Relaxed structures: amorphous Ta54Zr26Ti20 oxide

A learned potential made each cell by melting and quenching, and DFT then relaxed it at 0 K.

A cell of the glass, with its volume free (O68Ta16Ti6Zr8), relaxed in r2SCAN+rVV10:
98
Lattice="10.8027 0 0 0 10.8027 0 0 0 10.8027" pbc="T T T"
Zr 7.289 8.468 0.044
O 2.448 7.89 0.067
Zr 9.729 0.183 0.311
O 8.352 1.825 0.335
O 0.911 10.056 0.337
O 5.264 8.135 0.381
O 9.448 8.865 0.365
Ta 6.509 1.046 0.578
O 10.157 4.073 0.568
O 2.264 1.671 0.888
Ta 8.179 3.675 1.107
Ta 0.315 8.265 1.28
O 4.858 0.579 1.417
O 0.193 6.384 1.402
O 7.704 10.441 1.357
Ta 3.776 7.917 1.453
O 1.659 4.063 1.645
O 6.606 2.618 1.88
O 7.29 5.119 1.969
O 3.859 6.132 1.982
O 4.103 3.206 2.093
O 10.325 0.732 2.224
Ti 3.506 1.398 2.234
O 7.378 7.869 2.24
O 1.984 8.479 2.371
Ta 10.702 4.827 2.526
O 9.342 3.489 2.69
Ti 3.195 4.654 2.764
O 10.174 8.577 2.847
O 4.332 9.066 2.87
O 2.242 0.312 3.209
Zr 7.985 9.593 3.241
Ti 5.656 3.041 3.571
O 9.518 5.876 3.556
Zr 7.563 6.309 3.574
O 1.527 5.177 3.84
Ta 0.365 0.603 3.875
O 4.55 1.594 3.883
O 4.398 4.514 4.142
Ta 2.891 9.338 4.128
O 0.697 2.486 4.189
O 6.446 10.129 4.211
O 7.068 1.859 4.292
O 9.451 10.454 4.404
O 6.886 4.361 4.616
O 1.011 9.564 4.665
O 2.957 7.513 4.787
O 8.294 8.091 4.855
Ti 10.148 8.678 5.093
O 6.111 6.685 5.151
O 3.777 10.326 5.38
Zr 5.583 0.566 5.493
Ta 1.891 6.17 5.532
O 0.059 6.99 5.498
O 9.391 3.487 5.575
Ti 7.697 2.912 5.663
O 0.22 0.853 5.887
O 5.41 2.794 5.942
Ta 0.31 2.843 6.147
Zr 5.366 4.927 6.143
O 3.309 5.192 6.407
O 0.8 4.805 6.727
Zr 6.917 7.853 6.653
O 5.936 9.644 6.749
O 2.173 2.731 6.757
O 10.076 9.294 6.808
O 7.294 1.438 6.885
O 1.744 7.209 7.197
O 7.127 3.935 7.378
O 8.565 7.026 7.466
Ta 10.455 0.183 7.747
O 4.9 0.813 7.734
O 10.332 2.142 7.74
O 6.139 6.173 7.661
Zr 10.507 6.499 7.698
Ta 5.943 2.403 8.022
O 4.586 3.761 8.117
Ta 2.625 3.941 8.137
O 3.831 8.509 8.303
O 9.495 4.959 8.473
O 1.309 10.679 8.477
Ta 5.168 9.807 8.599
Ta 7.739 5.476 8.763
O 6.59 8.495 8.751
O 3.206 5.742 9.029
Ta 2.446 7.385 8.995
O 9.231 10.693 9.115
O 1.133 4.432 9.333
O 0.501 7.359 9.318
O 2.552 2.478 9.435
O 5.995 2.098 9.874
O 3.654 10.508 9.892
Ti 2.083 0.425 10.134
O 6.329 10.385 10.112
O 7.502 4.211 10.167
O 7.875 6.744 10.16
O 0.162 1.637 10.303
Ta 1.081 3.195 10.758

A cell of the glass, with its volume free (O68Ta16Ti6Zr8), relaxed in r2SCAN+rVV10:
98
Lattice="10.7463 0 0 0 10.7463 0 0 0 10.7463" pbc="T T T"
O 9.094 2.47 0.241
O 6.98 8.962 0.203
O 3.602 1.344 0.417
Ta 5.456 4.558 0.447
O 0.688 1.26 0.476
Ta 10.33 6.575 0.505
Ti 5.445 7.977 0.745
Ti 8.09 3.772 1.018
O 5.966 2.809 1.102
O 1.618 3.426 1.054
O 9.702 4.729 1.055
O 4.026 5.373 1.438
O 1.238 6.314 1.634
O 9.229 7.526 1.56
Ta 2.307 1.776 1.718
Ti 8.227 9.273 1.656
O 10.319 9.917 1.925
O 6.824 5.044 2.026
O 3.868 7.989 2.003
O 7.626 0.131 2.185
O 2.138 10.521 2.168
O 6.495 7.993 2.344
Ta 2.84 6.48 2.539
O 4.958 0.011 2.848
Zr 6.265 1.512 2.751
O 7.974 2.904 2.764
O 3.535 2.454 3.004
O 0.954 1.763 3.242
Ta 0.574 10.586 3.449
O 8.37 8.803 3.608
Zr 3.726 9.482 3.643
Ta 7.294 4.334 3.924
O 2.161 7.805 3.888
O 5.689 3.191 4.004
O 3.429 5.342 4.023
Ta 6.838 7.545 4.134
O 9.767 0.873 4.207
O 8.188 6.132 4.214
O 9.651 4.114 4.4
O 4.819 7.819 4.456
O 5.946 5.787 4.617
Ta 3.698 3.426 4.66
O 10.561 9.375 4.726
O 2.187 10.415 4.673
O 7.204 0.912 4.877
Ta 8.542 10.243 4.945
Zr 0.07 2.618 5.048
O 1.882 3.48 4.983
O 10.276 6.815 5.386
O 7.017 8.833 5.588
O 4.486 10.011 5.617
O 7.594 3.85 5.742
Zr 1.047 8.004 5.697
Ta 4.344 6.346 5.768
Ta 9.275 5.35 5.925
O 3.91 2.066 6.019
O 4.486 4.491 6.297
O 2.514 6.53 6.285
Zr 2.93 0.242 6.634
O 0.999 1.22 6.557
O 9.43 2.303 6.566
O 9.077 10.448 6.662
Zr 7.452 1.872 6.794
O 10.692 4.607 6.875
Ti 5.612 9.261 6.961
O 5.204 7.305 7.117
O 1.883 9.288 7.094
O 8.023 5.976 7.238
O 6.523 0.035 7.461
Ti 10.315 1.142 7.806
O 6.081 2.865 7.783
O 0.405 7.419 7.755
Ta 4.212 3.136 7.93
O 2.555 4.026 7.877
Zr 1.359 5.54 8.094
O 4.169 9.84 8.077
O 3.464 1.438 8.439
O 7.068 8.612 8.455
O 8.404 1.154 8.63
Ti 1.581 8.411 8.792
O 0.196 2.487 8.94
O 10.704 10.403 8.853
Zr 7.358 6.593 8.98
O 2.551 6.998 9.06
Ta 7.426 10.344 9.307
O 4.528 3.936 9.661
Ta 3.965 0.007 9.84
O 9.071 6.727 9.794
O 0.462 5.043 9.865
O 2.122 10.064 9.944
O 5.912 0.439 9.971
O 7.241 4.606 10.25
O 5.69 6.531 10.405
O 0.495 8.228 10.516
Ta 0.065 3.242 10.641
O 4.43 9.111 10.601
O 8.985 10.124 10.612
Ta 0.207 10.196 10.736

A cell of the glass, with its volume free (O68Ta16Ti6Zr8), relaxed in r2SCAN+rVV10:
98
Lattice="10.9322 0 0 0 10.9322 0 0 0 10.9322" pbc="T T T"
O 4.096 5.902 0.107
O 3.503 8.594 0.257
O 5.058 0.954 0.416
O 2.51 0.046 1.031
O 6.735 8.566 1.154
O 7.14 1.934 1.297
O 6.211 6.047 1.335
Ti 8.933 1.292 1.438
Ti 0.843 10.585 1.399
O 5.059 3.491 1.505
Ta 0.876 4.459 1.488
Zr 2.273 7.297 1.504
O 8.625 10.509 1.582
O 0.945 8.847 1.963
O 10.701 1.112 2.057
O 2.62 5.165 2.063
Ta 4.726 5.32 2.078
O 0.295 6.232 2.081
Ta 5.677 1.11 2.392
O 4.086 7.279 2.409
O 10.335 3.773 2.608
O 9.329 8.04 2.589
Ta 7.727 9.063 2.638
O 3.872 1.213 2.749
O 1.559 2.854 2.657
O 6.244 10.436 2.993
O 8.763 1.903 3.361
Ta 10.854 7.515 3.608
Ta 10.765 2.214 3.711
O 1.841 7.164 3.726
O 1.309 0.549 3.803
O 6.141 2.242 3.83
O 6.857 7.704 3.767
Ta 2.778 2.053 4
O 5.024 5.571 3.961
O 7.541 4.753 4.121
O 3.382 9.385 4.054
Zr 3.702 7.431 4.523
O 8.454 9.71 4.484
Ta 7.68 3.013 4.628
O 3.409 3.628 4.676
O 0.242 9.132 4.743
Ti 6.594 6.313 4.77
O 10.13 6.461 4.957
Ta 1.949 10.055 5.102
O 1.083 2.728 5.182
O 3.267 0.795 5.417
O 10.189 0.958 5.385
O 9.482 3.371 5.422
O 5.286 7.105 5.903
O 2.846 6.041 5.99
Ta 9.283 10.31 5.995
O 6.897 2.861 6.338
O 2.766 8.504 6.271
Zr 2.35 4.141 6.445
O 7.615 6.255 6.431
Zr 9.543 5.286 6.533
O 7.843 0.215 6.783
O 0.411 4.575 6.833
O 1.503 10.709 6.821
Zr 10.677 2.308 7.033
O 3.946 2.944 7.076
O 9.774 9.13 7.448
Zr 3.002 0.993 7.496
Ti 2.793 7.128 7.513
O 6.667 8.777 7.524
O 5.068 0.831 7.737
Ta 6.21 6.955 7.73
O 1.614 2.452 7.767
Ta 5.668 3.032 7.796
O 5.871 4.866 7.838
O 10.261 0.677 8.142
O 9.316 3.418 8.138
O 1.17 7.342 8.35
O 2.683 5.128 8.37
O 9.588 6.004 8.423
O 4.383 7.299 8.439
Zr 6.597 10.582 8.352
O 6.694 2.007 9.189
Ta 9.937 10.053 9.19
O 2.895 10.851 9.224
O 6.793 6.925 9.52
Ta 10.894 6.632 9.618
O 8.223 10.44 9.642
O 4.56 3.429 9.711
Ti 9.126 3.756 9.946
O 5.453 9.619 9.875
Ti 3.025 4.708 10.069
O 10.136 8.208 10.116
O 7.401 4.144 10.55
O 10.377 4.891 10.748
Ta 3.87 10.422 10.69
O 0.132 10.576 10.673
O 9.412 2.23 10.815
Ta 6.051 2.875 10.826
O 1.574 6.213 10.758
O 1.822 3.631 10.911
Zr 5.507 7.554 10.881

A cell of the glass, with its volume free (O68Ta16Ti6Zr8), relaxed in r2SCAN+rVV10:
98
Lattice="10.9358 0 0 0 10.9358 0 0 0 10.9358" pbc="T T T"
O 8.276 4.316 0.021
O 6.415 1.896 0.545
O 0.095 0.189 0.837
Zr 7.042 5.56 0.839
O 5.346 4.444 0.933
O 2.521 6.021 0.9
Zr 9.848 3.52 0.985
O 10.77 5.51 1.015
O 6.312 8.591 1.111
Ta 2.713 7.995 1.262
O 1.18 3.374 1.529
O 3.391 9.791 1.532
O 8.176 10.918 1.474
Ta 10.229 7.27 1.702
O 8.351 6.753 1.919
O 1.07 7.946 2.239
Ti 10.092 0.013 2.274
O 9.441 9.035 2.296
O 3.217 1.709 2.438
O 9.86 1.973 2.506
O 4.016 7.273 2.538
Ta 7.382 9.367 2.472
O 8.812 4.328 2.624
Ti 3.965 0.066 2.783
O 6.362 5.59 3.021
O 5.837 10.485 3.056
Ta 2.119 3.086 3.21
O 3.404 4.399 3.343
Ti 4.613 5.849 3.418
O 0.372 10.511 3.608
O 7.291 2.139 3.739
O 10.116 6.654 3.755
O 7.411 8.124 3.928
Ta 8.892 2.967 3.999
O 0.491 4.166 3.965
Zr 8.098 6.073 4.036
O 8.219 10.479 4.039
O 2.913 10.278 4.068
O 4.559 1.039 4.711
O 1.559 7.54 4.791
Zr 6.609 0.647 4.922
O 1.877 2.156 4.856
Ta 1.216 9.478 4.945
Ta 0.575 5.779 4.956
O 8.426 4.402 5.137
O 4.709 6.544 5.082
O 9.942 1.965 5.321
Zr 8.563 8.994 5.553
O 2.302 5.439 5.684
O 10.494 9.043 5.723
Ti 3.198 7.023 5.97
O 7.968 7.012 5.989
Ta 3.663 10.894 6.004
O 3.005 8.989 6.052
O 1.51 0.031 6.227
Ta 0.565 1.848 6.316
O 6.699 2.197 6.314
O 5.39 10.257 6.425
O 7.816 10.666 6.416
O 10.555 5.708 6.49
O 0.846 3.464 7.151
O 6.627 4.917 7.485
O 3.642 1.052 7.586
Ta 7.123 3.119 7.83
O 3.397 6.847 7.763
Zr 7.388 6.667 7.938
O 8.535 8.737 7.852
O 10.698 1.221 7.958
O 8.928 3.505 8.094
O 0.646 8 8.121
Zr 6.777 10.161 8.084
Zr 10.584 4.68 8.31
O 6.075 8.198 8.283
O 2.764 9.604 8.633
O 9.291 6.384 8.713
O 7.265 1.206 8.81
Ta 2.393 7.878 9.025
Ta 9.994 8.285 9.044
O 5.659 3.225 9.135
Ti 3.531 0.301 9.27
O 1.211 5.717 9.356
O 10.253 10.137 9.467
O 5.094 10.181 9.46
O 1.799 0.869 9.777
Ta 10.93 0.917 9.815
O 0.111 3.449 10.088
O 7.438 9.859 10.061
O 6.722 6.734 10.155
Ti 5.749 8.432 10.239
O 3.121 3.747 10.346
O 3.987 7.842 10.452
Ta 7.626 0.764 10.708
O 4.082 1.272 10.724
O 9.256 1.753 10.672
O 1.514 8.228 10.684
Ta 4.85 2.993 10.753
Ta 1.623 4.695 10.928
O 9.839 7.851 10.867

A cell of the glass, with its volume free (O71Ta18Ti6Zr7), relaxed in r2SCAN+rVV10:
102
Lattice="10.8161 0 0 0 10.8161 0 0 0 10.8161" pbc="T T T"
Ta 7.609 5.852 0.144
O 6.28 7.131 0.196
O 2.062 9.379 0.228
O 0.778 6.129 0.619
O 3.224 7.299 0.591
Zr 3.741 2.146 0.676
O 3.372 4.368 0.758
O 10.58 10.302 0.846
O 8.917 6.956 1.117
O 8.885 4.551 1.219
O 6.338 4.761 1.178
O 1.738 1.578 1.296
Zr 4.576 5.916 1.288
O 7.572 9.163 1.481
Ta 3.521 9.258 1.518
O 0.581 3.907 1.588
Ta 9.653 8.85 1.579
O 5.83 2.208 1.651
Ta 7.57 3.018 1.669
O 4.1 0.204 1.821
Ta 10.408 5.66 2.105
O 8.739 1.645 2.226
O 5.142 8.257 2.252
O 10.773 7.668 2.48
O 3.463 2.565 2.762
Zr 1.445 2.806 3.121
O 3.837 5.923 3.077
O 9.367 9.94 3.134
O 2.768 9.061 3.225
Ta 6.555 8.947 3.33
O 7.463 3.677 3.382
O 0.718 0.891 3.531
Zr 5.003 1.423 3.49
O 1.089 5.401 3.455
O 6.506 10.765 3.587
Ta 9.71 0.9 3.771
O 9.321 5.588 3.765
O 10.307 2.922 4.135
O 7.872 7.885 4.168
Ta 2.627 5.701 4.531
O 3.799 0.288 4.659
O 2.646 3.761 4.857
O 5.289 8.661 4.857
O 5.302 2.622 5.036
Zr 8.707 3.847 4.984
O 8.09 1.853 5.149
Ta 3.353 9.366 5.063
Ti 9.001 6.822 5.198
O 2.543 7.51 5.236
O 10.63 7.574 5.456
O 9.714 0.115 5.572
O 4.36 5.559 5.584
O 7.553 5.429 5.699
Ta 4.352 3.817 6.111
O 1.697 9.597 6.082
O 9.953 5.08 6.286
O 7.262 9.815 6.409
O 1.687 5.727 6.456
O 1.909 1.412 6.573
Ti 1.158 7.719 6.643
Ta 7.988 0.686 6.661
Zr 0.421 0.202 6.944
Ti 5.874 8.595 6.885
O 4.108 9.074 6.92
O 8.495 7.292 7.061
O 5.866 4.075 7.338
Ti 0.442 4.862 7.486
O 5.957 6.869 7.483
O 0.171 2.972 7.592
O 3.211 3.485 7.575
Ta 7.374 5.631 7.642
O 10.57 9.108 7.588
O 6.673 1.525 7.699
O 4.104 0.68 7.862
O 8.298 3.72 7.858
O 9.344 0.991 7.967
O 0.243 6.713 8.178
Ta 2.676 1.787 8.295
O 2.316 8.303 8.578
O 5.837 9.301 8.615
Ta 9.564 7.967 8.675
O 1.228 0.372 8.807
Ta 6.46 2.984 8.947
Zr 3.786 9.799 8.927
Ta 9.71 2.804 9.085
O 8.552 6.252 9.237
O 6.583 4.949 9.417
O 10.659 4.385 9.541
O 2.231 5.699 9.497
O 8.286 9.043 9.542
O 4.885 2.678 9.81
O 2.117 2.869 9.905
O 3.152 0.668 10.136
Ta 1.669 7.437 10.178
O 7.926 2.853 10.262
O 10.637 8.153 10.311
O 10.464 1.711 10.365
O 6.741 0.448 10.454
Ta 6.668 9.518 10.502
Ti 1.599 4.445 10.688
O 4.729 9.343 10.715
Ti 1.032 0.524 10.809

A cell of the glass, with its volume free (O68Ta16Ti6Zr8), relaxed in r2SCAN+rVV10:
98
Lattice="10.8147 0 0 0 10.8147 0 0 0 10.8147" pbc="T T T"
O 8.507 10.282 0.032
Ta 9.508 6.227 0.106
O 7.638 7.328 0.218
O 2.353 5.313 0.266
O 8.012 2.232 0.517
Ta 4.082 1.623 0.878
Ta 10.161 9.813 0.974
O 1.211 9.299 1.063
O 8.157 5.21 1.203
O 5.102 5.55 1.486
O 10.731 6.427 1.521
O 3.162 7.609 1.572
O 10.445 0.729 1.702
Ta 6.599 6.646 1.655
O 5.847 8.365 1.728
Ti 8.357 3.428 1.797
Ta 1.775 6.34 1.819
Ti 0.557 2.231 2.131
O 2.414 2.004 2.167
O 5.001 2.679 2.244
O 10.102 3.543 2.154
Ti 4.203 8.951 2.21
O 3.901 10.767 2.232
O 9.904 8.966 2.707
O 1.841 4.948 3.08
O 7.379 3.448 3.328
O 1.333 7.397 3.434
O 7.205 6.801 3.457
O 1.442 10.109 3.862
Zr 2.656 0.88 3.959
O 0.712 1.989 3.965
Ta 5.615 3.055 3.993
O 4.186 8.56 3.957
Ta 0.23 8.754 4.274
O 4.734 1.357 4.428
Ti 1.282 5.678 4.73
O 4.684 4.421 4.755
Ta 6.848 7.69 5.116
O 6.705 9.544 5.085
O 2.82 6.61 5.301
O 10.681 7.018 5.278
O 10.592 4.617 5.405
O 9.756 9.763 5.379
O 3.518 10.419 5.632
O 6.496 2.419 5.686
O 5.236 7.045 5.743
O 2.366 1.737 5.837
O 2.158 4.277 5.823
Ta 3.616 8.47 5.797
Zr 5.622 0.342 6.038
O 9.35 1.987 5.975
Zr 0.581 2.794 5.954
O 1.665 8.672 6.089
O 8.147 7.101 6.266
Zr 3.808 5.305 6.522
Ta 9.387 0.124 6.781
Ti 7.825 2.616 6.913
Zr 9.843 5.954 6.889
O 8.345 4.447 6.988
O 7.435 0.641 7.114
O 4.996 9.253 7.096
O 0.368 0.696 7.213
O 5.678 4.945 7.233
Ti 2.812 0.754 7.379
O 4.544 1.075 7.575
O 3.479 7.419 7.609
O 1.136 5.893 7.683
O 10.32 7.802 7.835
O 0.15 3.382 7.935
Ta 1.366 7.8 7.912
O 9.013 9.8 8.166
O 2.266 9.899 8.3
Ta 7.03 5.025 8.433
O 2.107 2.035 8.52
O 6.525 7.173 8.492
O 7.106 2.969 8.594
O 3.415 4.775 8.643
O 9.205 1.518 8.738
Ta 5.042 8.38 8.865
O 8.686 6.12 8.96
Ta 0.235 1.529 9.159
Zr 1.504 4.219 9.243
Zr 8.197 8.368 9.225
O 6.516 9.583 9.292
O 1.669 7.863 9.74
Zr 7.402 0.939 9.899
O 10.706 5.156 10.048
O 4.506 6.863 9.962
O 0.276 10.624 9.998
O 6.147 4.75 10.076
O 4.068 9.279 10.316
Ta 2.217 9.73 10.285
Ta 4.292 5.081 10.471
O 0.632 2.676 10.594
O 9.875 8.103 10.551
O 2.709 0.679 10.705
O 3.769 3.192 10.696
O 5.603 1.01 10.778
